Relaxed crystal structures

Zr6CoSn2 (P-62m), relaxed in r2SCAN:
{"group": "P-62m", "cell": {"a": 7.992, "c": 3.485}, "sites": [["Zr", "3f", 0.396, 0, 0], ["Zr", "3g", 0.7604, 0, 0.5], ["Co", "1a", 0, 0, 0], ["Sn", "2d", "1/3", "2/3", 0.5]]}

Zr6CoSb2 (P-62m), relaxed in r2SCAN:
{"group": "P-62m", "cell": {"a": 7.804, "c": 3.623}, "sites": [["Zr", "3f", 0.4024, 0, 0], ["Zr", "3g", 0.7609, 0, 0.5], ["Co", "1a", 0, 0, 0], ["Sb", "2d", "1/3", "2/3", 0.5]]}

Zr6RuTe2 (P-62m), relaxed in r2SCAN:
{"group": "P-62m", "cell": {"a": 7.881, "c": 3.629}, "sites": [["Zr", "3f", 0.4064, 0, 0], ["Zr", "3g", 0.7531, 0, 0.5], ["Ru", "1a", 0, 0, 0], ["Te", "2d", "1/3", "2/3", 0.5]]}

Zr6MoSb2 (P-62m), relaxed in PBEsol:
{"group": "P-62m", "cell": {"a": 7.793, "c": 3.644}, "sites": [["Zr", "3f", 0.4048, 0, 0], ["Zr", "3g", 0.7507, 0, 0.5], ["Mo", "1a", 0, 0, 0], ["Sb", "2d", "1/3", "2/3", 0.5]]}

Zr6MoSb2 (P-62m), relaxed in r2SCAN:
{"group": "P-62m", "cell": {"a": 7.854, "c": 3.711}, "sites": [["Zr", "3f", 0.4054, 0, 0], ["Zr", "3g", 0.7527, 0, 0.5], ["Mo", "1a", 0, 0, 0], ["Sb", "2d", "1/3", "2/3", 0.5]]}

Zr6ReSb2 (P-62m), relaxed in PBEsol:
{"group": "P-62m", "cell": {"a": 7.798, "c": 3.632}, "sites": [["Zr", "3f", 0.402, 0, 0], ["Zr", "3g", 0.7498, 0, 0.5], ["Re", "1a", 0, 0, 0], ["Sb", "2d", "1/3", "2/3", 0.5]]}

Zr6ReSb2 (P-62m), relaxed in r2SCAN:
{"group": "P-62m", "cell": {"a": 7.869, "c": 3.688}, "sites": [["Zr", "3f", 0.402, 0, 0], ["Zr", "3g", 0.7516, 0, 0.5], ["Re", "1a", 0, 0, 0], ["Sb", "2d", "1/3", "2/3", 0.5]]}

Zr6TcSb2 (P-62m), relaxed in r2SCAN:
{"group": "P-62m", "cell": {"a": 7.869, "c": 3.665}, "sites": [["Zr", "3f", 0.4042, 0, 0], ["Zr", "3g", 0.753, 0, 0.5], ["Tc", "1a", 0, 0, 0], ["Sb", "2d", "1/3", "2/3", 0.5]]}

Hf3Zr3ReSb2 (P-62m), relaxed in r2SCAN:
{"group": "P-62m", "cell": {"a": 7.808, "c": 3.688}, "sites": [["Zr", "3f", 0.4012, 0, 0], ["Hf", "3g", 0.7536, 0, 0.5], ["Re", "1a", 0, 0, 0], ["Sb", "2d", "1/3", "2/3", 0.5]]}

Hf3Zr3TcSb2 (P-62m), relaxed in r2SCAN:
{"group": "P-62m", "cell": {"a": 7.804, "c": 3.67}, "sites": [["Zr", "3f", 0.4034, 0, 0], ["Hf", "3g", 0.7553, 0, 0.5], ["Tc", "1a", 0, 0, 0], ["Sb", "2d", "1/3", "2/3", 0.5]]}

Zr6WSb2 (P-62m), relaxed in PBEsol:
{"group": "P-62m", "cell": {"a": 7.787, "c": 3.671}, "sites": [["Zr", "3f", 0.4032, 0, 0], ["Zr", "3g", 0.7493, 0, 0.5], ["W", "1a", 0, 0, 0], ["Sb", "2d", "1/3", "2/3", 0.5]]}

Zr6MoTe2 (P-62m), relaxed in PBEsol:
{"group": "P-62m", "cell": {"a": 7.798, "c": 3.623}, "sites": [["Zr", "3f", 0.4053, 0, 0], ["Zr", "3g", 0.7495, 0, 0.5], ["Mo", "1a", 0, 0, 0], ["Te", "2d", "1/3", "2/3", 0.5]]}

Zr3Ti3MoSb2 (P-62m), relaxed in r2SCAN:
{"group": "P-62m", "cell": {"a": 7.508, "c": 3.714}, "sites": [["Zr", "3f", 0.4034, 0, 0], ["Ti", "3g", 0.7609, 0, 0.5], ["Mo", "1a", 0, 0, 0], ["Sb", "2d", "1/3", "2/3", 0.5]]}

Sc3Zr3ReTe2 (P-62m), relaxed in r2SCAN:
{"group": "P-62m", "cell": {"a": 7.884, "c": 3.73}, "sites": [["Sc", "3f", 0.395, 0, 0], ["Zr", "3g", 0.7537, 0, 0.5], ["Re", "1a", 0, 0, 0], ["Te", "2d", "1/3", "2/3", 0.5]]}

Zr3Ti3WSb2 (P-62m), relaxed in r2SCAN:
{"group": "P-62m", "cell": {"a": 7.491, "c": 3.744}, "sites": [["Zr", "3f", 0.4033, 0, 0], ["Ti", "3g", 0.7601, 0, 0.5], ["W", "1a", 0, 0, 0], ["Sb", "2d", "1/3", "2/3", 0.5]]}

Zr6TcAs2 (P-62m), relaxed in r2SCAN:
{"group": "P-62m", "cell": {"a": 7.565, "c": 3.622}, "sites": [["Zr", "3f", 0.4159, 0, 0], ["Zr", "3g", 0.7455, 0, 0.5], ["Tc", "1a", 0, 0, 0], ["As", "2d", "1/3", "2/3", 0.5]]}

Zr6OsSb2 (P-62m), relaxed in PBEsol:
{"group": "P-62m", "cell": {"a": 7.801, "c": 3.619}, "sites": [["Zr", "3f", 0.4023, 0, 0], ["Zr", "3g", 0.7504, 0, 0.5], ["Os", "1a", 0, 0, 0], ["Sb", "2d", "1/3", "2/3", 0.5]]}
